Relaxed structures: Fm-3m ThN(100) on Fm-3m Au(111)

5 cells of ThN(100) on 9 of Au(111), with [001] along [1-21]; the film is strained by +1.4% and −2.4% in the plane and +0.7% along its normal. The learned potential PET-MAD placed the film on the substrate, for up to three pairs of terminations. DFT then relaxed up to 6 Å on each side of the interface, with the rest of the substrate held and the rest of the film rigid, and the same atoms of each slab alone.

The interface (45 Au, 25 N and 25 Th atoms), relaxed in r2SCAN+rVV10:
95
Lattice="0 5.0357 0 -13.0831 -2.5178 0 0 0 35.84" pbc="T T F"
Au -13.082 -0.842 6.591
Au -10.174 -0.842 6.591
Au -7.267 -0.842 6.591
Au -11.628 1.676 6.591
Au -8.721 1.676 6.591
Au -5.813 1.676 6.591
Au -2.906 1.676 6.591
Au -4.359 4.194 6.591
Au -1.452 4.194 6.591
Au -11.629 -0.004 9.019
Au -8.722 -0.004 9.019
Au -5.814 -0.004 9.019
Au -2.907 -0.004 9.019
Au -10.176 2.514 9.019
Au -7.268 2.514 9.019
Au -4.361 2.514 9.019
Au -1.454 2.514 9.019
Au 0 5.032 9.019
Au -11.629 -1.679 11.39
Au -8.722 -1.679 11.39
Au -10.176 0.839 11.39
Au -7.268 0.839 11.39
Au -4.361 0.839 11.39
Au -1.454 0.839 11.39
Au -5.815 3.357 11.39
Au -2.907 3.357 11.39
Au 0 3.357 11.39
Au -4.357 -0.823 13.748
Au -11.64 1.694 13.749
Au -7.252 -0.85 13.757
Au -13.072 -0.84 13.761
Au -10.166 -0.833 13.759
Au -8.745 1.669 13.756
Au -5.831 1.682 13.76
Au -2.923 1.681 13.76
Au -1.457 4.193 13.751
Au -8.655 -0.105 16.221
Au -5.762 0.033 16.249
Au -11.584 0.061 16.202
Au -7.346 2.41 16.21
Au -1.454 2.429 16.171
Au -10.247 2.558 16.249
Au -4.41 2.576 16.199
Au -2.892 -0.033 16.256
Au -0.038 4.993 16.251
Th -11.956 -1.33 18.942
Th -9.337 1.208 18.935
Th -4.103 1.187 18.942
Th -6.722 3.726 18.937
Th -1.49 3.738 18.944
N -9.334 -1.315 19.412
N -11.964 1.197 19.416
N -6.724 1.207 19.415
N -1.492 1.214 19.418
N -4.091 3.711 19.416
N -11.955 -1.319 21.53
N -9.339 1.203 21.528
N -4.106 1.199 21.531
N -6.723 3.721 21.528
N -1.489 3.724 21.534
Th -9.337 -1.316 21.729
Th -11.953 1.2 21.732
Th -6.721 1.202 21.73
Th -1.488 1.203 21.734
Th -4.106 3.717 21.733
Th -11.955 -1.316 24.31
N -9.34 -1.315 24.31
N -11.957 1.203 24.31
Th -9.338 1.202 24.31
N -6.724 1.203 24.31
Th -4.105 1.202 24.31
N -1.49 1.203 24.31
Th -6.722 3.72 24.31
N -4.107 3.721 24.31
Th -1.488 3.72 24.31
Th -9.335 -1.321 26.824
Th -11.951 1.197 26.824
Th -6.718 1.197 26.824
Th -1.485 1.197 26.824
Th -4.101 3.715 26.824
N -11.954 -1.317 26.968
N -9.338 1.201 26.968
N -4.104 1.201 26.968
N -6.721 3.719 26.968
N -1.488 3.719 26.968
N -9.338 -1.315 29.281
N -11.955 1.203 29.281
N -6.722 1.203 29.281
N -1.489 1.203 29.281
N -4.105 3.721 29.281
Th -11.95 -1.32 29.359
Th -9.333 1.198 29.359
Th -4.1 1.198 29.359
Th -6.716 3.715 29.359
Th -1.483 3.715 29.359

The strained slab of Fm-3m ThN(100) alone (25 N and 25 Th atoms), relaxed in r2SCAN+rVV10:
50
Lattice="0 5.0357 0 -13.0831 -2.5178 0 0 0 24" pbc="T T F"
Th -11.953 -1.327 6.91
N -9.336 -1.327 6.881
N -11.953 1.191 6.881
Th -9.336 1.191 6.91
N -6.72 1.191 6.881
Th -4.103 1.191 6.909
N -1.487 1.191 6.881
Th -6.72 3.709 6.91
N -4.103 3.709 6.881
Th -1.486 3.709 6.91
N -11.953 -1.327 9.358
N -9.336 1.191 9.358
N -4.103 1.191 9.357
N -6.72 3.709 9.357
N -1.486 3.709 9.358
Th -9.336 -1.327 9.458
Th -11.953 1.191 9.458
Th -6.72 1.191 9.458
Th -1.486 1.191 9.458
Th -4.103 3.709 9.458
Th -11.952 -1.327 12
N -9.338 -1.327 12.001
N -11.954 1.191 12.001
Th -9.336 1.19 12
N -6.721 1.191 12.001
Th -4.102 1.19 12
N -1.488 1.191 12.001
Th -6.719 3.708 12
N -4.104 3.709 12.001
Th -1.486 3.708 12
Th -9.332 -1.332 14.514
Th -11.949 1.185 14.514
Th -6.715 1.185 14.514
Th -1.482 1.185 14.514
Th -4.099 3.703 14.514
N -11.952 -1.329 14.658
N -9.335 1.189 14.658
N -4.102 1.189 14.658
N -6.718 3.707 14.658
N -1.485 3.707 14.658
Th -11.947 -1.332 17.049
N -9.336 -1.326 16.971
N -11.953 1.191 16.971
Th -9.33 1.186 17.049
N -6.719 1.191 16.971
Th -4.097 1.186 17.049
N -1.486 1.191 16.971
Th -6.714 3.704 17.049
N -4.103 3.709 16.971
Th -1.481 3.704 17.049
